Relaxed crystal structures

Ga10Si2O19 (Cmc21), relaxed in HSE06:
{"group": "Cmc2_1", "cell": {"a": 6.104, "b": 30.826, "c": 7.833}, "sites": [["Ga", "4a", 0, 0.025, 0], ["Ga", "4a", 0, 0.1022, 0.3385], ["Ga", "4a", 0, 0.2825, 1.0036], ["Ga", "4a", 0, 0.3572, 0.3789], ["Ga", "4a", 0, 0.3962, 0.8441], ["Ga", "4a", 0, 0.4675, 0.5253], ["Ga", "8b", 0.2428, 0.441, 0.1724], ["Ga", "8b", 0.2454, 0.1912, 0.1868], ["Si", "4a", 0, 0.1209, 0.9579], ["Si", "4a", 0, 0.2586, 0.3649], ["O", "4a", 0, 0.0256, 0.613], ["O", "4a", 0, 0.0824, 0.1084], ["O", "4a", 0, 0.0996, 0.7715], ["O", "4a", 0, 0.1593, 0.2803], ["O", "4a", 0, 0.2307, 0.1348], ["O", "4a", 0, 0.2845, 0.5581], ["O", "4a", 0, 0.304, 0.2401], ["O", "4a", 0, 0.3329, 0.8275], ["O", "4a", 0, 0.4019, 0.2362], ["O", "4a", 0, 0.4141, 0.6263], ["O", "4a", 0, 0.4772, 0.106], ["O", "8b", 0.2216, 0.1517, 0.9837], ["O", "8b", 0.2382, 0.2321, 0.3842], ["O", "8b", 0.2448, 0.4687, 0.3912], ["O", "8b", 0.2469, 0.0891, 0.4519]]}

In10Ge2O19 (Cmc21), relaxed in HSE06:
{"group": "Cmc2_1", "cell": {"a": 6.829, "b": 33.107, "c": 8.495}, "sites": [["In", "4a", 0, 0.0244, 0], ["In", "4a", 0, 0.1018, 0.343], ["In", "4a", 0, 0.284, 1.0157], ["In", "4a", 0, 0.3595, 0.4105], ["In", "4a", 0, 0.3936, 0.8491], ["In", "4a", 0, 0.4654, 0.5347], ["In", "8b", 0.2416, 0.4396, 0.1783], ["In", "8b", 0.2415, 0.1932, 0.1939], ["Ge", "4a", 0, 0.1225, 0.9618], ["Ge", "4a", 0, 0.2601, 0.375], ["O", "4a", 0, 0.0269, 0.6246], ["O", "4a", 0, 0.0832, 0.108], ["O", "4a", 0, 0.0995, 0.7783], ["O", "4a", 0, 0.1608, 0.2887], ["O", "4a", 0, 0.2326, 0.1502], ["O", "4a", 0, 0.2887, 0.5619], ["O", "4a", 0, 0.3052, 0.2549], ["O", "4a", 0, 0.3296, 0.839], ["O", "4a", 0, 0.4006, 0.236], ["O", "4a", 0, 0.4059, 0.6133], ["O", "4a", 0, 0.478, 0.1197], ["O", "8b", 0.2104, 0.1529, 0.9916], ["O", "8b", 0.2302, 0.2339, 0.3963], ["O", "8b", 0.2416, 0.468, 0.3983], ["O", "8b", 0.2507, 0.0867, 0.4489]]}

In10Sn2O19 (Cmc21), relaxed in HSE06:
{"group": "Cmc2_1", "cell": {"a": 7.055, "b": 32.21, "c": 8.509}, "sites": [["In", "4a", 0, 0.0222, -0.0193], ["In", "4a", 0, 0.0899, 0.3931], ["In", "4a", 0, 0.2889, 0.0433], ["In", "4a", 0, 0.3624, 0.4393], ["In", "4a", 0, 0.4052, 0.8779], ["In", "4a", 0, 0.4708, 0.5], ["In", "8b", 0.243, 0.4394, 0.1879], ["In", "8b", 0.2515, 0.1888, 0.2274], ["Sn", "4a", 0, 0.1201, 1.0334], ["Sn", "4a", 0, 0.2578, 0.4042], ["O", "4a", 0, 0.0379, 0.5687], ["O", "4a", 0, 0.0671, 0.1606], ["O", "4a", 0, 0.0863, 0.8376], ["O", "4a", 0, 0.1476, 0.2617], ["O", "4a", 0, 0.2307, 0.1798], ["O", "4a", 0, 0.2863, 0.609], ["O", "4a", 0, 0.3105, 0.2758], ["O", "4a", 0, 0.3364, 0.8551], ["O", "4a", 0, 0.4146, 0.3112], ["O", "4a", 0, 0.4184, 0.6424], ["O", "4a", 0, 0.4663, 0.0635], ["O", "8b", 0.2338, 0.1533, 1.0155], ["O", "8b", 0.241, 0.226, 0.4322], ["O", "8b", 0.245, 0.4827, 0.3704], ["O", "8b", 0.2519, 0.1026, 0.4999]]}

In10Si2O19 (Cmc21), relaxed in HSE06:
{"group": "Cmc2_1", "cell": {"a": 6.763, "b": 32.902, "c": 8.435}, "sites": [["In", "4a", 0, 0.0242, -0.0149], ["In", "4a", 0, 0.1006, 0.3226], ["In", "4a", 0, 0.2808, 1], ["In", "4a", 0, 0.3598, 0.4015], ["In", "4a", 0, 0.3918, 0.8529], ["In", "4a", 0, 0.4644, 0.5416], ["In", "8b", 0.2429, 0.4392, 0.1716], ["In", "8b", 0.2336, 0.1926, 0.1793], ["Si", "4a", 0, 0.1217, 0.9479], ["Si", "4a", 0, 0.2626, 0.3787], ["O", "4a", 0, 0.0245, 0.629], ["O", "4a", 0, 0.0849, 0.0854], ["O", "4a", 0, 0.0999, 0.7755], ["O", "4a", 0, 0.1607, 0.2881], ["O", "4a", 0, 0.2245, 0.0816], ["O", "4a", 0, 0.2904, 0.5463], ["O", "4a", 0, 0.2998, 0.2449], ["O", "4a", 0, 0.3273, 0.8305], ["O", "4a", 0, 0.3976, 0.2133], ["O", "4a", 0, 0.404, 0.6132], ["O", "4a", 0, 0.4777, 0.1137], ["O", "8b", 0.2014, 0.1493, 0.9768], ["O", "8b", 0.2061, 0.2357, 0.3773], ["O", "8b", 0.2347, 0.4667, 0.3943], ["O", "8b", 0.247, 0.0845, 0.4365]]}

In10Si2O19 (Cmc21), relaxed in HSEsol:
{"group": "Cmc2_1", "cell": {"a": 6.699, "b": 32.738, "c": 8.104}, "sites": [["In", "4a", 0, 0.0246, -0.0149], ["In", "4a", 0, 0.0979, 0.3282], ["In", "4a", 0, 0.2781, 1.0084], ["In", "4a", 0, 0.3598, 0.3969], ["In", "4a", 0, 0.3904, 0.8984], ["In", "4a", 0, 0.4585, 0.5822], ["In", "8b", 0.2423, 0.4428, 0.1776], ["In", "8b", 0.2351, 0.1896, 0.1908], ["Si", "4a", 0, 0.1218, 0.9397], ["Si", "4a", 0, 0.2617, 0.3928], ["O", "4a", 0, 0.0179, 0.6667], ["O", "4a", 0, 0.0862, 0.0831], ["O", "4a", 0, 0.0992, 0.7615], ["O", "4a", 0, 0.1584, 0.3067], ["O", "4a", 0, 0.2219, 0.0943], ["O", "4a", 0, 0.2898, 0.5646], ["O", "4a", 0, 0.2993, 0.2552], ["O", "4a", 0, 0.3278, 0.8509], ["O", "4a", 0, 0.3959, 0.1868], ["O", "4a", 0, 0.3973, 0.6367], ["O", "4a", 0, 0.482, 0.1348], ["O", "8b", 0.2015, 0.1498, 0.9682], ["O", "8b", 0.2068, 0.2348, 0.3908], ["O", "8b", 0.2261, 0.461, 0.4185], ["O", "8b", 0.2481, 0.0756, 0.4302]]}

Al10Si2O19 (Cmc21), relaxed in HSE06:
{"group": "Cmc2_1", "cell": {"a": 5.866, "b": 29.953, "c": 7.596}, "sites": [["Al", "4a", 0, 0.0248, 0.0024], ["Al", "4a", 0, 0.1018, 0.3444], ["Al", "4a", 0, 0.2818, 1], ["Al", "4a", 0, 0.3552, 0.3701], ["Al", "4a", 0, 0.3977, 0.8511], ["Al", "4a", 0, 0.4697, 0.5205], ["Al", "8b", 0.2426, 0.4408, 0.1744], ["Al", "8b", 0.2459, 0.1896, 0.1866], ["Si", "4a", 0, 0.1195, 0.9648], ["Si", "4a", 0, 0.2579, 0.3609], ["O", "4a", 0, 0.0257, 0.6084], ["O", "4a", 0, 0.08, 0.1199], ["O", "4a", 0, 0.0988, 0.7713], ["O", "4a", 0, 0.1577, 0.2758], ["O", "4a", 0, 0.2293, 0.1252], ["O", "4a", 0, 0.2843, 0.5584], ["O", "4a", 0, 0.3045, 0.2302], ["O", "4a", 0, 0.3352, 0.8209], ["O", "4a", 0, 0.4021, 0.2468], ["O", "4a", 0, 0.4224, 0.6505], ["O", "4a", 0, 0.4758, 0.1016], ["O", "8b", 0.2316, 0.151, 0.9874], ["O", "8b", 0.244, 0.2302, 0.3801], ["O", "8b", 0.2472, 0.4682, 0.3922], ["O", "8b", 0.2451, 0.0916, 0.4611]]}

Ga10Ge2O19 (Cmc21), relaxed in HSE06:
{"group": "Cmc2_1", "cell": {"a": 6.111, "b": 31.392, "c": 7.975}, "sites": [["Ga", "4a", 0, 0.0235, 0], ["Ga", "4a", 0, 0.0993, 0.3441], ["Ga", "4a", 0, 0.2781, 1.0279], ["Ga", "4a", 0, 0.357, 0.3724], ["Ga", "4a", 0, 0.4, 0.8416], ["Ga", "4a", 0, 0.47, 0.5218], ["Ga", "8b", 0.2434, 0.4411, 0.1739], ["Ga", "8b", 0.2526, 0.187, 0.2], ["Ge", "4a", 0, 0.1194, 0.9646], ["Ge", "4a", 0, 0.256, 0.3846], ["O", "4a", 0, 0.0259, 0.6117], ["O", "4a", 0, 0.0782, 0.1197], ["O", "4a", 0, 0.0984, 0.7647], ["O", "4a", 0, 0.1551, 0.2739], ["O", "4a", 0, 0.2273, 0.15], ["O", "4a", 0, 0.2825, 0.583], ["O", "4a", 0, 0.3031, 0.2473], ["O", "4a", 0, 0.3393, 0.8134], ["O", "4a", 0, 0.4024, 0.2407], ["O", "4a", 0, 0.4199, 0.6325], ["O", "4a", 0, 0.476, 0.1051], ["O", "8b", 0.2358, 0.1525, 0.9882], ["O", "8b", 0.2487, 0.226, 0.4004], ["O", "8b", 0.2465, 0.469, 0.3897], ["O", "8b", 0.2481, 0.0884, 0.4564]]}

Al10Ge2O19 (Cmc21), relaxed in HSE06:
{"group": "Cmc2_1", "cell": {"a": 5.865, "b": 30.504, "c": 7.747}, "sites": [["Al", "4a", 0, 0.0237, 0.0024], ["Al", "4a", 0, 0.0988, 0.3474], ["Al", "4a", 0, 0.2765, 0.032], ["Al", "4a", 0, 0.3556, 0.3657], ["Al", "4a", 0, 0.4017, 0.8466], ["Al", "4a", 0, 0.4717, 0.5167], ["Al", "8b", 0.2432, 0.441, 0.1739], ["Al", "8b", 0.2533, 0.1852, 0.2012], ["Ge", "4a", 0, 0.1181, 0.9685], ["Ge", "4a", 0, 0.2551, 0.3888], ["O", "4a", 0, 0.0256, 0.6078], ["O", "4a", 0, 0.0759, 0.129], ["O", "4a", 0, 0.098, 0.7611], ["O", "4a", 0, 0.1535, 0.2733], ["O", "4a", 0, 0.2255, 0.1421], ["O", "4a", 0, 0.2821, 0.5911], ["O", "4a", 0, 0.3031, 0.2433], ["O", "4a", 0, 0.3429, 0.8025], ["O", "4a", 0, 0.4021, 0.2472], ["O", "4a", 0, 0.4279, 0.6546], ["O", "4a", 0, 0.4751, 0.1012], ["O", "8b", 0.2444, 0.1523, 0.9903], ["O", "8b", 0.2538, 0.2236, 0.4019], ["O", "8b", 0.2488, 0.4679, 0.3905], ["O", "8b", 0.2466, 0.0895, 0.4613]]}
